Relaxed surfaces of TlK3Si2Zn2Te8 (P222)

Miller indices refer to the conventional cell with roughly a = 8.6 Å, b = 8.6 Å, c = 6.9 Å. A slab's termination, or an adsorbate's site, needn't be the most stable one. Unless it was free, the lattice is the bulk crystal's, which may come from another functional.

A (100) slab (6 K, 4 Si, 16 Te, 2 Tl and 4 Zn atoms), relaxed in r2SCAN with the first 16 atoms held:
32
Lattice="6.9264 0 0 0 8.5444 0 0 0 31.2535" pbc="T T F"
Te 1.611 1.394 12.1
Te 5.315 7.151 12.1
Si 0 0 13.483
Zn 3.463 0 13.483
Tl 0 4.272 13.483
K 3.463 4.272 13.483
Te 5.315 1.394 14.866
Te 1.611 7.151 14.866
Te 1.841 2.896 16.388
Te 5.086 5.648 16.388
K 0 0 17.787
K 3.463 0 17.787
Zn 0 4.272 17.787
Si 3.463 4.272 17.787
Te 5.086 2.896 19.185
Te 1.841 5.648 19.185
Te 1.868 2.88 7.73
Te 5.058 5.664 7.73
Zn 0 4.272 9.057
Si 3.463 4.272 9.115
K 0 0 9.22
K 3.463 0 9.362
Te 5.097 2.903 10.523
Te 1.829 5.641 10.523
Te 1.623 1.388 20.723
Te 5.303 7.157 20.723
Tl 0 4.272 21.689
Si 0 0 22.127
Zn 3.463 0 22.212
K 3.463 4.272 22.212
Te 5.335 1.377 23.513
Te 1.591 7.168 23.513

A (010) slab (6 K, 4 Si, 16 Te, 2 Tl and 4 Zn atoms), relaxed in r2SCAN with the first 16 atoms held:
32
Lattice="6.9264 0 0 0 8.608 0 0 0 31.1465" pbc="T T F"
Te 5.315 1.383 12.035
Te 1.611 7.225 12.035
Si 0 0 13.428
Zn 3.463 0 13.428
K 0 4.304 13.428
K 3.463 4.304 13.428
Te 1.611 1.383 14.822
Te 5.315 7.225 14.822
Te 5.086 2.905 16.324
Te 1.841 5.703 16.324
Tl 0 0 17.701
K 3.463 0 17.701
Zn 0 4.304 17.701
Si 3.463 4.304 17.701
Te 1.841 2.905 19.077
Te 5.086 5.703 19.077
Te 5.082 2.921 7.755
Te 1.844 5.687 7.755
K 3.463 0 9.034
Zn 0 4.304 9.087
Si 3.463 4.304 9.105
Tl 0 0 9.476
Te 1.85 2.899 10.521
Te 5.076 5.709 10.521
Te 5.301 1.381 20.639
Te 1.626 7.227 20.639
K 0 4.304 21.801
K 3.463 4.304 21.938
Si 0 0 22.041
Zn 3.463 0 22.097
Te 1.594 1.395 23.42
Te 5.332 7.213 23.42

A (021) slab (9 K, 6 Si, 24 Te, 3 Tl and 6 Zn atoms), relaxed in r2SCAN with the first 16 atoms held:
48
Lattice="8.608 0 0 0 16.276 0 0 0 25.3103" pbc="T T F"
Te 5.703 7.294 11.416
Te 7.225 15.636 11.522
K 0 5.19 11.736
Si 4.304 5.19 11.736
Zn 0 13.328 11.736
K 4.304 13.328 11.736
Te 7.225 11.021 11.95
Te 5.703 3.087 12.055
Te 1.383 2.103 13.214
Te 2.905 10.427 13.349
Si 0 0 13.554
K 4.304 0 13.554
Tl 0 8.138 13.554
Zn 4.304 8.138 13.554
Te 2.905 5.849 13.759
Te 1.383 14.173 13.894
Te 5.704 1.51 7.744
Te 7.749 5.032 7.906
K 4.809 6.709 7.863
Te 7.26 9.686 7.88
Te 5.482 13.527 8.191
K 8.534 15.26 8.175
Zn 8.27 7.36 8.616
Si 4.735 15.733 8.654
Te 1.393 12.465 9.584
Tl 8.348 2.473 9.676
Te 2.865 4.598 9.738
Zn 4.282 2.392 9.893
K 4.342 10.276 9.898
Si 8.596 10.392 9.913
Te 2.879 0.061 10.143
Te 1.428 8.327 10.307
Te 5.738 13.133 14.956
Te 7.19 5.119 15.184
Zn 0.054 2.775 15.419
K 4.257 2.919 15.428
Si 4.332 11.059 15.357
K 0.04 11.243 15.544
Te 7.233 0.566 15.602
Te 5.773 8.992 15.634
Si 0.427 5.718 16.686
Zn 3.988 14.033 16.69
Te 1.129 7.949 17.094
Te 3.24 0.087 17.153
K 4.229 6.452 17.29
Tl 0.658 14.686 17.259
Te 3.04 11.694 17.424
Te 1.46 3.696 17.559

A (120) slab (9 K, 6 Si, 24 Te, 3 Tl and 6 Zn atoms), relaxed in r2SCAN with the first 18 atoms held:
48
Lattice="6.9264 0 0 0 19.2197 0 0 0 28.9538" pbc="T T F"
Te 1.611 1.858 12.24
Te 5.086 3.89 12.909
Zn 0 5.755 13.52
Si 3.463 5.755 13.52
K 0 15.364 13.52
K 3.463 15.364 13.52
Te 5.315 18.6 13.47
Te 5.315 12.128 13.57
Te 5.086 7.619 14.131
Te 1.611 9.651 14.8
Tl 0 1.899 15.434
K 3.463 1.899 15.434
Te 1.841 5.114 15.375
Si 0 11.509 15.434
Zn 3.463 11.509 15.434
Te 1.841 17.905 15.493
Te 1.611 13.367 16.067
Te 5.086 15.399 16.736
Te 1.878 14.078 7.785
K 3.501 17.339 8.111
Tl 0.02 16.785 8.384
Te 5.079 11.555 8.878
Zn 0.022 13.264 9.616
Si 3.478 13.345 9.608
Te 5.363 0.637 9.735
Te 5.096 15.175 10.393
Te 1.615 17.356 11.034
K 3.569 9.62 11.526
Te 1.861 12.727 11.475
Si 6.923 0.034 11.621
Zn 3.53 0.167 11.612
Te 1.855 6.424 11.684
Tl 0.08 9.434 12.005
K 0.006 7.615 17.147
K 3.447 7.702 17.259
Te 5.315 10.849 17.275
Zn 0.037 17.162 17.317
Si 3.483 17.253 17.316
Te 5.258 4.588 17.502
Te 5.111 19.153 17.81
Te 1.616 2.243 18.611
Si 6.909 4.043 19.348
Te 1.914 16.728 19.253
Zn 3.454 4.089 19.411
Te 1.572 5.885 20.032
K 6.903 0.057 20.589
K 3.448 0.423 20.687
Te 5.35 3.325 21.224
